Relaxed surfaces of Bi3AsS3 (P21/m)

Miller indices refer to the conventional cell with roughly a = 8.5 Å, b = 4.1 Å, c = 11.7 Å, beta = 93.3°. A slab's termination, or an adsorbate's site, needn't be the most stable one. Unless it was free, the lattice is the bulk crystal's, which may come from another functional.

A (001) slab (2 As, 6 Bi and 6 S atoms), relaxed in r2SCAN+rVV10:
14
Lattice="4.1237 0 0 0 8.1525 0 0 0 23.4942" pbc="T T F"
Bi 3.093 4.021 7.394
S 1.031 2.114 7.476
S 1.031 6.013 7.467
Bi 1.031 6.216 9.989
Bi 1.031 2.022 10.062
As 3.093 4.044 10.182
S 3.093 8.078 10.324
S 1.031 2.083 13.171
As 1.031 6.117 13.313
Bi 3.093 8.139 13.432
Bi 3.093 3.945 13.506
S 3.093 4.148 16.028
S 3.093 8.047 16.018
Bi 1.031 6.141 16.101

A (001) slab with CO added as an adsorbate (4 As, 12 Bi, 1 C, 1 O and 12 S atoms), relaxed in r2SCAN+rVV10 with the first 14 atoms held:
30
Lattice="-8.2475 0 0 -4.1237 -8.1525 0 0 0 23.4942" pbc="T T F"
Bi -9.278 -4.132 6.144
Bi -5.155 -4.132 6.144
S -7.217 -6.039 6.226
S -3.093 -6.039 6.226
S -7.217 -2.139 6.217
S -3.093 -2.139 6.217
Bi -7.217 -1.937 8.739
Bi -3.093 -1.937 8.739
Bi -11.34 -6.13 8.812
Bi -7.217 -6.13 8.812
As -9.278 -4.108 8.932
As -5.155 -4.108 8.932
S -5.155 -0.075 9.074
S -1.031 -0.075 9.074
S -11.341 -6.179 11.84
S -7.218 -6.177 11.84
Bi -9.274 -7.945 12.078
Bi -5.15 -7.946 12.078
As -7.217 -2.055 12.069
As -3.092 -2.062 12.05
Bi -9.271 -3.965 12.331
Bi -5.155 -3.964 12.329
S -9.271 -8.102 14.673
S -5.157 -8.102 14.674
Bi -3.091 -1.856 14.842
S -9.279 -3.843 14.858
S -5.15 -3.843 14.857
Bi -7.216 -1.821 14.862
C -11.339 -7.203 17.161
O -3.1 -6.079 17.229

A (001) slab (4 As, 12 Bi and 12 S atoms), relaxed in HSE06+D4 with the first 14 atoms held:
28
Lattice="-8.2475 0 0 -4.1237 -8.1525 0 0 0 23.4942" pbc="T T F"
Bi -9.278 -4.132 6.144
Bi -5.155 -4.132 6.144
S -7.217 -6.039 6.226
S -3.093 -6.039 6.226
S -7.217 -2.139 6.217
S -3.093 -2.139 6.217
Bi -7.217 -1.937 8.739
Bi -3.093 -1.937 8.739
Bi -11.34 -6.13 8.812
Bi -7.217 -6.13 8.812
As -9.278 -4.108 8.932
As -5.155 -4.108 8.932
S -5.155 -0.075 9.074
S -1.031 -0.075 9.074
S -7.217 -6.058 11.838
S -3.093 -6.058 11.838
As -7.217 -2.063 11.953
As -3.093 -2.063 11.953
Bi -9.278 -4.337 12.132
Bi -5.155 -4.337 12.132
Bi -5.155 -0.154 12.121
Bi -1.031 -0.154 12.121
S -9.278 -4.083 14.631
S -5.155 -4.083 14.631
Bi -7.217 -2.11 14.731
Bi -3.093 -2.11 14.731
S -5.155 -0.234 14.699
S -1.031 -0.234 14.699

A (001) slab with CO added as an adsorbate (4 As, 12 Bi, 1 C, 1 O and 12 S atoms), relaxed in HSE06+D4 with the first 14 atoms held:
30
Lattice="-8.2475 0 0 -4.1237 -8.1525 0 0 0 23.4942" pbc="T T F"
Bi -9.278 -4.132 6.144
Bi -5.155 -4.132 6.144
S -7.217 -6.039 6.226
S -3.093 -6.039 6.226
S -7.217 -2.139 6.217
S -3.093 -2.139 6.217
Bi -7.217 -1.937 8.739
Bi -3.093 -1.937 8.739
Bi -11.34 -6.13 8.812
Bi -7.217 -6.13 8.812
As -9.278 -4.108 8.932
As -5.155 -4.108 8.932
S -5.155 -0.075 9.074
S -1.031 -0.075 9.074
S -11.341 -6.196 11.815
S -7.217 -6.195 11.815
Bi -9.276 -7.939 12.031
Bi -5.153 -7.939 12.03
As -7.217 -2.065 11.98
As -3.093 -2.071 11.968
Bi -9.275 -3.956 12.232
Bi -5.157 -3.956 12.232
S -5.157 -8.151 14.6
S -9.275 -8.149 14.601
S -9.283 -3.843 14.743
S -5.15 -3.845 14.743
Bi -3.093 -1.889 14.742
Bi -7.216 -1.841 14.757
C -11.338 -7.196 17.146
O -3.084 -6.081 17.273

A (001) slab (2 As, 6 Bi and 6 S atoms), relaxed in RPBE:
14
Lattice="4.1237 0 0 0 8.1525 0 0 0 23.5495" pbc="T T F"
Bi 3.093 3.952 7.291
S 1.031 5.987 7.273
S 1.031 2.015 7.374
Bi 1.031 6.149 9.827
Bi 1.031 1.94 9.998
As 3.093 4.05 10.131
S 3.093 8.095 10.379
S 1.031 2.067 13.17
As 1.031 6.112 13.418
Bi 3.093 0.069 13.551
Bi 3.093 4.012 13.722
S 3.093 8.146 16.175
S 3.093 4.174 16.277
Bi 1.031 6.209 16.258

A (001) slab with H added as an adsorbate (4 As, 12 Bi, 1 H and 12 S atoms), relaxed in RPBE with the first 14 atoms held:
29
Lattice="-8.2475 0 0 -4.1237 -8.1525 0 0 0 23.5495" pbc="T T F"
Bi -9.278 -4.201 6.041
Bi -5.155 -4.201 6.041
S -7.217 -2.165 6.023
S -3.093 -2.165 6.023
S -11.34 -6.138 6.124
S -7.217 -6.138 6.124
Bi -7.217 -2.003 8.577
Bi -3.093 -2.003 8.577
Bi -11.34 -6.213 8.748
Bi -7.217 -6.213 8.748
As -9.278 -4.103 8.881
As -5.155 -4.103 8.881
S -5.155 -0.058 9.129
S -1.031 -0.058 9.129
S -7.208 -6.014 11.832
S -3.113 -6.013 11.866
Bi -5.143 -4.31 12.062
As -7.226 -2.007 12.123
As -3.093 -2.023 12.087
Bi -1.038 -0.085 12.097
Bi -9.271 -4.291 12.289
Bi -5.151 -0.088 12.29
S -5.162 -4.156 14.808
H -6.304 -7.16 14.925
S -9.23 -4.138 14.878
Bi -7.031 -2.328 14.929
Bi -3.109 -2.125 14.925
S -5.321 -8.095 14.961
S -5.114 -0.221 14.959

A (001) slab with H added as an adsorbate (4 As, 12 Bi, 1 H and 12 S atoms), relaxed in RPBE with the first 14 atoms held:
29
Lattice="-8.2475 0 0 -4.1237 -8.1525 0 0 0 23.5495" pbc="T T F"
Bi -9.278 -4.201 6.041
Bi -5.155 -4.201 6.041
S -7.217 -2.165 6.023
S -3.093 -2.165 6.023
S -11.34 -6.138 6.124
S -7.217 -6.138 6.124
Bi -7.217 -2.003 8.577
Bi -3.093 -2.003 8.577
Bi -11.34 -6.213 8.748
Bi -7.217 -6.213 8.748
As -9.278 -4.103 8.881
As -5.155 -4.103 8.881
S -5.155 -0.058 9.129
S -1.031 -0.058 9.129
S -7.216 -6.003 11.847
S -3.094 -6.004 11.848
Bi -9.279 -4.302 12.025
Bi -5.155 -0.064 12.019
As -7.22 -2.004 12.146
As -3.09 -2.005 12.147
Bi -1.032 -0.055 12.317
Bi -5.155 -4.258 12.38
S -9.277 -4.103 14.761
S -5.156 -0.035 14.898
S -5.156 -4.03 14.965
Bi -7.086 -1.918 14.982
Bi -3.229 -1.914 14.982
S -1.032 -0.119 14.971
H -9.26 -5.405 15.149

A (001) slab with H added as an adsorbate (4 As, 12 Bi, 1 H and 12 S atoms, net moment 0.6 μB), relaxed in RPBE with the first 14 atoms held:
29
Lattice="-8.2475 0 0 -4.1237 -8.1525 0 0 0 23.5495" pbc="T T F"
Bi -9.278 -4.201 6.041
Bi -5.155 -4.201 6.041
S -7.217 -2.165 6.023
S -3.093 -2.165 6.023
S -11.34 -6.138 6.124
S -7.217 -6.138 6.124
Bi -7.217 -2.003 8.577
Bi -3.093 -2.003 8.577
Bi -11.34 -6.213 8.748
Bi -7.217 -6.213 8.748
As -9.278 -4.103 8.881
As -5.155 -4.103 8.881
S -5.155 -0.058 9.129
S -1.031 -0.058 9.129
S -7.215 -5.883 11.838
S -3.089 -5.933 11.819
Bi -9.248 -7.573 12.396
Bi -5.179 -7.57 12.399
As -3.088 -2.057 12.635
As -7.206 -1.82 13.107
Bi -9.309 -3.536 13.923
Bi -5.11 -3.539 13.926
S -9.335 -7.008 14.951
S -5.089 -7.008 14.953
Bi -7.211 -0.69 15.693
Bi -3.084 -0.704 15.775
S -9.361 -2.593 16.325
S -5.053 -2.591 16.328
H -3.076 -0.077 17.522

A (001) slab (2 As, 6 Bi and 6 S atoms), relaxed in r2SCAN+rVV10:
14
Lattice="4.1237 0 0 0 8.1525 0 0 0 22.8546" pbc="T T F"
S 1.031 2.149 7.258
As 1.031 6.166 7.408
Bi 3.093 3.864 7.451
Bi 3.093 8.081 7.504
S 3.093 4.136 9.975
S 3.093 8.067 10.036
Bi 1.031 6.098 10.22
Bi 3.093 2.055 12.635
S 1.031 0.085 12.819
S 1.031 4.016 12.879
Bi 1.031 0.072 15.35
As 3.093 1.987 15.446
Bi 1.031 4.288 15.404
S 3.093 6.003 15.597
